Relaxed surfaces of Mn6As2Te3 (Cmme)

Miller indices refer to the conventional cell with roughly a = 30.0 Å, b = 6.0 Å, c = 6.1 Å. A slab's termination, or an adsorbate's site, needn't be the most stable one. Unless it was free, the lattice is the bulk crystal's, which may come from another functional.

A (001) slab (16 As, 48 Mn and 24 Te atoms), relaxed in r2SCAN+rVV10:
88
Lattice="12.0749 0 0 -3.0187 15.0729 0 0 0 26.0696" pbc="T T F"
Te 4.456 0.001 8.283
Te 10.49 0.01 8.278
Te 1.455 3.174 8.289
Mn 7.45 6.29 8.334
Mn -1.576 8.805 8.324
Te 4.441 11.91 8.285
Te 7.494 3.276 8.459
Te -1.622 11.818 8.451
As 4.739 6.098 8.645
As 1.16 8.949 8.62
As 10.32 6.183 8.662
As 7.682 8.914 8.675
Mn -0.051 1.578 9.89
Mn 2.921 1.553 9.904
Mn 3.09 4.634 9.941
Mn 2.936 7.528 9.854
Mn 2.821 10.419 9.925
Mn 2.96 13.513 9.91
Mn 5.931 13.518 9.885
Mn 5.931 1.579 9.956
Mn 9.032 1.582 9.966
Mn -0.101 4.678 9.955
Mn 6.006 10.422 9.957
Mn -0.05 13.505 9.954
Mn 8.92 13.502 9.965
Mn -0.086 7.494 10.243
Mn 6.023 7.571 10.181
Mn -0.085 10.388 10.242
Mn 5.963 4.673 10.346
Mn 8.989 4.716 10.26
Mn 8.97 10.389 10.328
Mn 9.044 7.57 10.362
As 1.504 6.003 11.444
As 4.419 9.041 11.408
Te 7.479 0.018 11.548
Te -1.602 15.064 11.545
Te 4.387 2.971 11.693
Te 10.562 3.051 11.651
Te 1.478 12.059 11.66
Te 7.377 12.064 11.672
As 7.492 6.151 11.76
As -1.529 8.977 11.8
Mn 2.966 7.531 12.837
Mn 5.983 7.81 13.026
Mn -0.058 7.272 13.054
Mn 9.004 7.553 13.243
As 4.51 6.108 14.277
As 1.452 8.932 14.317
Te 1.33 3.019 14.405
Te 7.525 3.025 14.424
Te 4.534 12.034 14.429
Te -1.659 12.11 14.388
Te 4.454 -0.001 14.491
Te 10.478 0.012 14.57
As 7.542 9.081 14.639
As 10.454 6.041 14.676
Mn 2.93 4.694 15.742
Mn 3.006 7.514 15.714
Mn -0.079 10.408 15.729
Mn 5.955 4.696 15.833
Mn 5.95 7.59 15.837
Mn 2.954 10.367 15.811
Mn -0.015 7.511 15.898
Mn 2.904 1.575 16.075
Mn 5.975 1.574 16.101
Mn -0.034 4.661 16.127
Mn 5.939 10.407 16.131
Mn 9.125 10.45 16.148
Mn -0.092 13.502 16.099
Mn 2.978 13.504 16.088
Mn -0.096 1.569 16.214
Mn 8.978 1.575 16.206
Mn 8.86 4.664 16.166
Mn 8.973 7.555 16.229
Mn 5.974 13.509 16.212
Mn 8.973 13.528 16.197
As 1.647 6.168 17.402
As 4.28 8.901 17.415
As -1.296 8.985 17.437
As 7.193 6.134 17.462
Te 4.413 3.258 17.61
Te 1.457 11.809 17.607
Mn 4.459 6.277 17.75
Mn 1.416 8.794 17.739
Te 1.494 0.007 17.794
Te 7.414 0.003 17.798
Te 10.481 3.178 17.811
Te 7.492 11.91 17.804

A (001) slab (8 As, 24 Mn and 12 Te atoms, net moment 0.3 μB), relaxed in r2SCAN+rVV10 with the first 22 atoms held:
44
Lattice="6.0374 0 0 -3.0187 15.0729 0 0 0 24.7593" pbc="T T F"
Mn 0 1.56 10.087
Mn 3.019 1.56 10.087
Mn 0 4.648 10.087
Mn 3.019 4.648 10.087
Mn 0 7.536 10.087
Mn 3.019 7.536 10.087
Mn 0 10.424 10.087
Mn 3.019 10.424 10.087
Mn 0 13.513 10.087
Mn 3.019 13.513 10.087
As 1.509 6.102 11.55
As -1.509 8.971 11.55
Te 1.509 0 11.712
Te 4.528 3.112 11.724
Te 1.509 11.961 11.724
Mn 0 7.536 13.035
Mn 3.019 7.536 13.035
Te 1.509 3.112 14.345
Te -1.509 11.961 14.345
Te 4.528 0 14.357
As 4.528 6.102 14.52
As 1.509 8.971 14.52
Mn 0 7.536 7.103
Mn 3.019 7.536 7.087
Te 4.528 0 8.445
Te 1.509 3.115 8.427
Te -1.509 11.958 8.427
As 4.528 6.113 8.63
As 1.509 8.96 8.63
Mn 0.001 1.56 16
Mn 3.013 1.557 15.994
Mn -0.019 4.618 15.961
Mn 3.015 4.638 15.97
Mn 0 7.536 15.96
Mn 3.019 7.536 15.973
Mn 3.022 10.435 15.97
Mn 0.019 10.455 15.961
Mn -0.001 13.512 16
Mn 3.024 13.516 15.994
As 1.483 6.118 17.222
As -1.483 8.955 17.222
Te 1.509 0 17.638
Te 4.519 3.107 17.635
Te 1.518 11.966 17.635
